Relaxed structures: R-3m NaErS2(10-14) on Pm-3m BaSnO3(110)

3 cells of NaErS2(10-14) on 4 of BaSnO3(110), with [20-2-1] along [001]; the film is strained by +3.7% and −0.7% in the plane and −0.5% along its normal. The learned potential PET-MAD placed the film on the substrate, for up to three pairs of terminations. DFT then relaxed up to 6 Å on each side of the interface, with the rest of the substrate held and the rest of the film rigid, and the same atoms of each slab alone.

The interface (28 Ba, 21 Er, 21 Na, 84 O, 42 S and 28 Sn atoms), relaxed in r2SCAN+rVV10:
224
Lattice="8.2465 0 0 0 11.6624 0 0 0 53.76" pbc="T T F"
O 2.063 4.471 7.323
O 6.186 4.471 7.323
O 2.063 10.302 7.323
O 6.186 10.302 7.323
Ba 0.001 5.684 8.331
Ba 4.124 5.684 8.331
Ba 0.001 11.515 8.331
Ba 4.124 11.515 8.331
O 0.001 2.621 8.475
O 4.124 2.621 8.475
O 0.001 8.452 8.475
O 4.124 8.452 8.475
Sn 2.063 2.974 8.572
Sn 6.186 2.974 8.572
Sn 2.063 8.805 8.572
Sn 6.186 8.805 8.572
O 2.062 1.304 9.77
O 6.185 1.304 9.77
O 2.062 7.136 9.77
O 6.185 7.136 9.77
O 2.058 4.23 10.143
O 6.181 4.23 10.143
O 2.058 10.061 10.143
O 6.181 10.061 10.143
O -0.001 0.017 11.402
O 4.123 0.017 11.402
O -0.001 5.848 11.402
Sn 2.061 5.826 11.406
O 4.123 5.848 11.402
Sn 6.184 5.826 11.406
Sn 2.061 11.657 11.406
Sn 6.184 11.657 11.406
Ba 4.121 2.889 11.453
Ba 8.244 2.889 11.453
Ba 4.121 8.72 11.453
Ba 8.244 8.72 11.453
O 2.062 1.458 12.875
O 6.185 1.458 12.875
O 2.062 4.373 12.875
O 6.185 4.373 12.875
O 2.062 7.289 12.875
O 6.185 7.289 12.875
O 2.062 10.205 12.875
O 6.185 10.205 12.875
Ba 0 0 14.333
Ba 4.123 0 14.333
O 0 2.916 14.333
Sn 2.062 2.916 14.333
O 4.123 2.916 14.333
Sn 6.185 2.916 14.333
Ba 0 5.831 14.333
Ba 4.123 5.831 14.333
O 0 8.747 14.333
Sn 2.062 8.747 14.333
O 4.123 8.747 14.333
Sn 6.185 8.747 14.333
O 2.062 1.458 15.791
O 6.185 1.458 15.791
O 2.062 4.373 15.791
O 6.185 4.373 15.791
O 2.062 7.289 15.791
O 6.185 7.289 15.791
O 2.062 10.205 15.791
O 6.185 10.205 15.791
O 0 0 17.248
Sn 2.062 0 17.248
O 4.123 0 17.248
Sn 6.185 0 17.248
Ba 0 2.916 17.248
Ba 4.123 2.916 17.248
O 0 5.831 17.248
Sn 2.062 5.831 17.248
O 4.123 5.831 17.248
Sn 6.185 5.831 17.248
Ba 0 8.747 17.248
Ba 4.123 8.747 17.248
O 2.062 1.458 18.706
O 6.185 1.458 18.706
O 2.062 4.373 18.706
O 6.185 4.373 18.706
O 2.062 7.289 18.706
O 6.185 7.289 18.706
O 2.062 10.205 18.706
O 6.185 10.205 18.706
Ba 0 0 20.164
Ba 4.123 0 20.164
O 0 2.916 20.164
Sn 2.062 2.916 20.164
O 4.123 2.916 20.164
Sn 6.185 2.916 20.164
Ba 0 5.831 20.164
Ba 4.123 5.831 20.164
O 0 8.747 20.164
Sn 2.062 8.747 20.164
O 4.123 8.747 20.164
Sn 6.185 8.747 20.164
O 2.062 1.458 21.622
O 6.185 1.458 21.622
O 2.062 4.373 21.622
O 6.185 4.373 21.622
O 2.062 7.289 21.622
O 6.185 7.289 21.622
O 2.062 10.205 21.622
O 6.185 10.205 21.622
Ba 0.007 8.749 23.014
Ba 4.12 8.745 23.016
O 0.002 0.026 23.075
Sn 2.063 0.017 23.108
Sn 6.184 0.02 23.115
O 4.122 0.055 23.065
Ba 4.132 2.894 23.07
Ba 8.238 2.893 23.076
O 0.002 5.833 23.057
Sn 2.062 5.816 23.076
Sn 6.184 5.815 23.071
O 4.122 5.854 23.061
O 2.079 4.226 24.347
O 6.168 4.266 24.392
O 2.099 10.107 24.353
O 6.149 10.154 24.44
O 2.048 7.125 24.688
O 6.2 7.111 24.657
O 2.053 1.291 24.819
O 6.193 1.329 24.756
O 4.128 8.536 25.816
O 8.245 8.634 25.761
Sn 6.19 8.72 25.828
Sn 2.063 8.785 25.849
Sn 2.064 3.006 25.945
O 4.146 2.699 25.992
O 8.223 2.758 25.954
Sn 6.181 3.024 25.96
Ba 0.031 5.771 26.128
Ba 4.087 5.794 26.155
Ba 4.129 11.496 26.265
Ba 8.242 11.489 26.296
O 2.081 4.521 27.159
O 6.158 4.581 27.224
O 2.082 10.147 27.216
O 6.151 9.942 27.332
S 7.985 7.142 28.994
S 4.308 7.126 29.338
Na 2.04 9.274 29.348
Na 2.035 5.013 29.397
Er 6.225 5.076 29.368
Er 6.223 9.196 29.366
S 8.096 3.175 29.498
S 8.098 11.149 29.514
S 4.313 3.14 29.593
S 4.309 11.191 29.584
Na 2.005 1.355 29.734
Er 6.286 1.347 29.9
S 6.088 5.225 32.141
Na 0.049 7.151 32.131
S 6.081 9.093 32.13
Er 4.204 7.154 32.169
Na 0.078 3.318 32.303
Er 4.174 3.309 32.285
S 2.284 5.23 32.304
S 2.286 9.085 32.295
Na 0.082 11 32.306
Er 4.169 11.013 32.287
S 2.296 1.327 32.393
S 6.088 1.325 32.41
Er 2.209 1.314 35.044
Na 6.33 1.314 35.043
S 4.14 3.293 34.972
Er 2.209 5.202 35.044
Na 6.33 5.201 35.043
S 4.14 7.181 34.972
Er 2.209 9.089 35.044
Na 6.33 9.089 35.043
S 4.14 11.068 34.972
S 0.274 3.221 35.115
S 0.274 7.108 35.115
S 0.274 10.995 35.115
S 2.143 1.349 37.747
S 2.143 5.237 37.747
S 2.143 9.124 37.747
Er 0.213 3.258 37.819
Na 4.334 3.257 37.818
Er 0.213 7.146 37.819
Na 4.334 7.145 37.818
Er 0.213 11.033 37.819
Na 4.334 11.032 37.818
S 6.524 1.277 37.89
S 6.524 5.164 37.89
S 6.524 9.052 37.89
S 0.147 3.293 40.522
S 0.147 7.181 40.522
S 0.147 11.068 40.522
Na 2.337 1.314 40.593
Er 6.463 1.314 40.594
Na 2.337 5.201 40.593
Er 6.463 5.202 40.594
Na 2.337 9.089 40.593
Er 6.463 9.089 40.594
S 4.527 3.221 40.665
S 4.527 7.108 40.665
S 4.527 10.995 40.665
S 6.385 1.302 43.342
S 6.385 5.189 43.342
S 6.385 9.076 43.342
S 2.515 1.302 43.405
Na 0.309 3.25 43.425
Er 4.472 3.246 43.423
S 2.515 5.189 43.405
Na 0.309 7.137 43.425
Er 4.472 7.133 43.423
S 2.515 9.077 43.405
Na 0.309 11.024 43.425
Er 4.472 11.021 43.423
Er 2.335 1.303 46.047
Er 2.335 5.19 46.047
Er 2.335 9.078 46.047
Na 6.596 1.303 46.211
S 4.293 3.248 46.152
Na 6.596 5.19 46.211
S 4.293 7.136 46.152
Na 6.596 9.077 46.211
S 4.293 11.023 46.152
S 0.524 3.248 46.318
S 0.524 7.135 46.318
S 0.524 11.023 46.318

The strained slab of R-3m NaErS2(10-14) alone (21 Er, 21 Na and 42 S atoms), relaxed in r2SCAN+rVV10:
84
Lattice="8.2465 0 0 0 11.6624 0 0 0 30.24" pbc="T T F"
S 8.047 3.32 6.684
S 8.047 7.208 6.684
S 8.047 11.095 6.684
Na 1.995 1.378 6.765
S 4.343 3.321 6.845
Na 1.996 5.263 6.764
S 4.343 7.208 6.845
Na 1.996 9.153 6.764
S 4.343 11.095 6.845
Er 6.266 1.376 6.97
Er 6.266 5.264 6.97
Er 6.266 9.151 6.97
Na 0.078 3.317 9.538
Er 4.155 3.321 9.549
Na 0.078 7.204 9.538
Er 4.155 7.209 9.549
Na 0.078 11.091 9.538
Er 4.155 11.096 9.549
S 2.274 1.376 9.631
S 6.085 1.377 9.562
S 2.274 5.263 9.631
S 6.085 5.264 9.562
S 2.274 9.151 9.631
S 6.085 9.152 9.562
Er 2.186 1.365 12.345
Na 6.307 1.365 12.344
S 4.117 3.344 12.273
Er 2.186 5.253 12.345
Na 6.307 5.252 12.344
S 4.117 7.231 12.273
Er 2.186 9.14 12.345
Na 6.307 9.139 12.344
S 4.117 11.119 12.273
S 0.251 3.271 12.416
S 0.251 7.159 12.416
S 0.251 11.046 12.416
S 2.12 1.4 15.048
S 2.12 5.288 15.048
S 2.12 9.175 15.048
Er 0.19 3.309 15.12
Na 4.311 3.308 15.119
Er 0.19 7.196 15.12
Na 4.311 7.196 15.119
Er 0.19 11.084 15.12
Na 4.311 11.083 15.119
S 6.501 1.328 15.191
S 6.501 5.215 15.191
S 6.501 9.103 15.191
S 0.123 3.344 17.823
S 0.123 7.231 17.823
S 0.123 11.119 17.823
Na 2.314 1.365 17.894
Er 6.439 1.365 17.895
Na 2.314 5.252 17.894
Er 6.439 5.253 17.895
Na 2.314 9.139 17.894
Er 6.439 9.14 17.895
S 4.504 3.271 17.966
S 4.504 7.159 17.966
S 4.504 11.046 17.966
S 6.362 1.352 20.643
S 6.362 5.24 20.643
S 6.362 9.127 20.643
S 2.492 1.353 20.706
Na 0.286 3.3 20.726
Er 4.449 3.296 20.724
S 2.492 5.24 20.706
Na 0.286 7.188 20.726
Er 4.449 7.184 20.724
S 2.492 9.128 20.706
Na 0.286 11.075 20.726
Er 4.449 11.071 20.724
Er 2.312 1.353 23.349
Er 2.312 5.241 23.349
Er 2.312 9.128 23.349
Na 6.573 1.353 23.512
S 4.27 3.299 23.453
Na 6.573 5.241 23.512
S 4.27 7.186 23.453
Na 6.573 9.128 23.512
S 4.27 11.074 23.453
S 0.501 3.299 23.619
S 0.501 7.186 23.619
S 0.501 11.073 23.619
